Relaxed point defects in LaCo2Si2 (I4/mmm)

Each is one defect in a periodic cell, named by the atoms that it adds and removes. Nearby atoms may have rearranged, and its site needn't be the most stable one. Unless it was free, the lattice is the bulk crystal's, which may come from another functional.

One La vacancy (Co24La11Si24), relaxed in r2SCAN:
59
Lattice="0 0 -10.0493 10.0721 2.1365 5.0246 28.0799 -3.6626 0" pbc="T T T"
Si 14.04 -1.831 -8.585
Si 18.054 -1.788 -8.598
Co 24.098 -1.705 -7.561
Co 16.05 -1.817 -7.513
Co 20.07 -1.757 -7.54
Co 1.988 0.018 -7.528
Co 6.03 0.074 -7.54
Co 10.054 0.148 -7.546
Si 4.011 0.047 -6.476
Si 8.055 0.119 -6.462
Si 0 0 -6.433
Si 12.027 0.182 -6.41
Si 16.077 0.205 -6.441
La 14.04 -1.831 -5.025
La 18.075 -1.808 -5.025
La 22.074 -1.733 -5.025
La 26.085 -1.667 -5.025
La 30.118 -1.624 -5.025
La 34.161 -1.593 -5.025
Si 0 0 -3.616
Si 4.011 0.047 -3.573
Si 8.055 0.119 -3.587
Si 12.027 0.182 -3.639
Si 16.077 0.205 -3.609
Si 20.098 0.262 -3.573
Co 16.05 -1.817 -2.537
Co 20.07 -1.757 -2.509
Co 24.098 -1.705 -2.488
Co 28.098 -1.674 -2.521
Co 32.122 -1.6 -2.516
Co 36.164 -1.544 -2.504
Co 1.988 0.018 -2.521
Co 6.03 0.074 -2.509
Co 10.054 0.148 -2.504
Co 14.054 0.179 -2.537
Co 18.082 0.231 -2.516
Co 22.102 0.291 -2.488
Si 14.04 -1.831 -1.464
Si 18.054 -1.788 -1.451
Si 34.141 -1.573 -1.451
Si 22.075 -1.731 -1.416
Si 26.125 -1.708 -1.386
Si 30.097 -1.645 -1.437
La 3.991 0.067 0
La 8.034 0.098 0
La 12.067 0.141 0
La 16.078 0.207 0
La 20.077 0.282 0
Si 22.075 -1.731 1.416
Si 26.125 -1.708 1.386
Si 30.097 -1.645 1.437
Si 34.141 -1.573 1.451
Co 28.098 -1.674 2.521
Co 32.122 -1.6 2.516
Co 36.164 -1.544 2.504
Co 14.054 0.179 2.537
Co 18.082 0.231 2.516
Co 22.102 0.291 2.488
Si 20.098 0.262 3.573

One Co vacancy (Co23La12Si24, net moment 0.9 μB), relaxed in r2SCAN:
59
Lattice="0 0 -10.0493 10.0721 2.1365 5.0246 28.0799 -3.6626 0" pbc="T T T"
Si 14.03 -1.828 -8.637
Si 18.059 -1.779 -8.572
Co 16.043 -1.799 -7.537
Co 20.078 -1.745 -7.537
Co 24.089 -1.706 -7.511
Co 2.065 -0.031 -7.537
Co 6.036 0.084 -7.537
Co 10.048 0.126 -7.521
Si 28.09 -3.59 -6.646
Si 4.044 0.04 -6.431
Si 8.038 0.092 -6.443
Si 12.059 0.143 -6.437
Si 16.072 0.214 -6.437
La 18.06 -1.806 -5.014
La 22.057 -1.744 -5.01
La 26.122 -1.68 -5.036
La 30.089 -1.627 -5.036
La 34.154 -1.563 -5.01
Si 4.029 0.048 -3.612
Si 8.03 0.079 -3.62
Si 12.067 0.127 -3.618
Si 16.064 0.229 -3.618
Si 20.101 0.277 -3.62
Co 15.993 -1.75 -2.512
Co 20.107 -1.716 -2.512
Co 24.085 -1.703 -2.528
Co 28.105 -1.653 -2.512
Co 32.126 -1.603 -2.528
Co 36.103 -1.591 -2.512
Co 2.016 0.019 -2.512
Co 6.035 0.084 -2.512
Co 10.044 0.13 -2.539
Co 14.065 0.178 -2.512
Co 18.086 0.227 -2.539
Co 22.096 0.273 -2.512
Si 18.049 -1.852 -1.622
Si 26.095 -1.679 -1.478
Si 30.116 -1.627 -1.478
Si 14.014 -1.821 -1.406
Si 22.1 -1.722 -1.404
Si 34.11 -1.584 -1.404
La 28.079 -3.637 0.011
La 3.991 0.073 0.013
La 8.051 0.122 -0.015
La 12.034 0.18 -0.013
La 16.097 0.176 -0.013
La 20.079 0.234 -0.015
La 24.14 0.283 0.013
Si 22.087 -1.73 1.418
Si 34.124 -1.576 1.418
Si 10.072 2.135 1.478
Si 26.168 -1.669 1.622
Si 30.043 -1.637 1.622
Co 32.122 -1.6 2.539
Co 36.133 -1.561 2.512
Co 14.065 0.178 2.512
Co 18.083 0.23 2.528
Co 22.095 0.272 2.512
Si 20.093 0.264 3.606

One Si vacancy (Co24La12Si23), relaxed in r2SCAN:
59
Lattice="0 0 -10.0493 10.0721 2.1365 5.0246 28.0799 -3.6626 0" pbc="T T T"
La 0 0 -9.974
Si 14.04 -1.831 -8.666
Si 18.053 -1.789 -8.624
Co 2.105 0.027 -7.572
Co 16.041 -1.81 -7.542
Co 20.056 -1.774 -7.533
Co 24.058 -1.693 -7.502
Co 6.047 0.088 -7.533
Co 10.043 0.106 -7.491
Si 12.063 0.145 -6.454
Si 4.053 0.056 -6.441
Si 8.036 0.1 -6.429
Si 16.061 0.19 -6.43
La 26.161 -1.743 -5.079
La 30.075 -1.668 -5.059
La 14.04 -1.831 -5
La 18.051 -1.798 -4.981
La 22.07 -1.737 -5.004
La 34.151 -1.569 -4.981
Si 4.01 0.045 -3.599
Si 16.087 0.215 -3.589
Si 20.1 0.263 -3.599
Si 0 0 -3.458
Si 8.02 0.084 -3.536
Si 12.073 0.136 -3.51
Co 16.039 -1.777 -2.477
Co 20.084 -1.726 -2.486
Co 24.091 -1.696 -2.517
Co 28.109 -1.632 -2.467
Co 32.105 -1.614 -2.508
Co 36.047 -1.553 -2.547
Co 2.031 0.029 -2.467
Co 10.046 0.032 -2.547
Co 5.999 0.061 -2.486
Co 14.094 0.167 -2.477
Co 18.096 0.248 -2.508
Co 22.111 0.284 -2.518
Si 14.04 -1.831 -1.369
Si 18.063 -1.746 -1.416
Si 22.091 -1.716 -1.405
Si 26.089 -1.671 -1.429
Si 30.116 -1.626 -1.404
Si 34.099 -1.582 -1.416
La 11.991 0.217 -0.054
La 4.001 0.043 0.043
La 8.078 0.142 -0.034
La 16.082 0.211 0.021
La 20.101 0.272 0.043
Si 22.066 -1.741 1.436
Si 34.142 -1.571 1.426
Si 26.08 -1.662 1.514
Si 30.132 -1.61 1.489
Co 28.107 -1.558 2.478
Co 32.153 -1.587 2.539
Co 14.061 0.17 2.507
Co 18.068 0.2 2.539
Co 22.114 0.251 2.548
Co 36.121 -1.555 2.558
Si 20.089 0.22 3.608
